Relaxed crystal structures

Na2ThF6 (P321), relaxed in r2SCAN:
{"group": "P321", "cell": {"a": 5.946, "c": 3.838}, "sites": [["Th", "1a", 0, 0, 0], ["Na", "2d", "1/3", "2/3", 0.589], ["F", "3e", 0.6181, 0, 0], ["F", "3f", 0.2535, 0, 0.5]]}

Na4LiF5 (R-3m), relaxed in r2SCAN:
{"group": "R-3m", "cell": {"a": 3.165, "c": 39.034}, "sites": [["Li", "3a", 0, 0, 0], ["Na", "6c", 0, 0, 0.3961], ["Na", "6c", 0, 0, 0.2013], ["F", "6c", 0, 0, 0.3051], ["F", "6c", 0, 0, 0.0974], ["F", "3b", 0, 0, 0.5]]}

Na4LiF5 (I4/mmm), relaxed in r2SCAN:
{"group": "I4/mmm", "cell": {"a": 3.198, "c": 22.356}, "sites": [["Li", "2a", 0, 0, 0], ["Na", "4e", 0, 0, 0.1979], ["Na", "4e", 0, 0, 0.4036], ["F", "4e", 0, 0, 0.0931], ["F", "4e", 0, 0, 0.3013], ["F", "2b", 0, 0, 0.5]]}

Na4LiF5 (C2/m), relaxed in r2SCAN:
{"group": "C2/m", "cell": {"a": 10.541, "b": 3.166, "c": 7.795, "beta": 119.47}, "sites": [["Li", "2a", 0, 0, 0], ["Na", "4i", 0.8012, 0, 0.1948], ["Na", "4i", 0.3986, 0, 0.6032], ["F", "4i", 0.1949, 0, 0.2875], ["F", "4i", 0.4088, 0, 0.0908], ["F", "2c", 0, 0, 0.5]]}
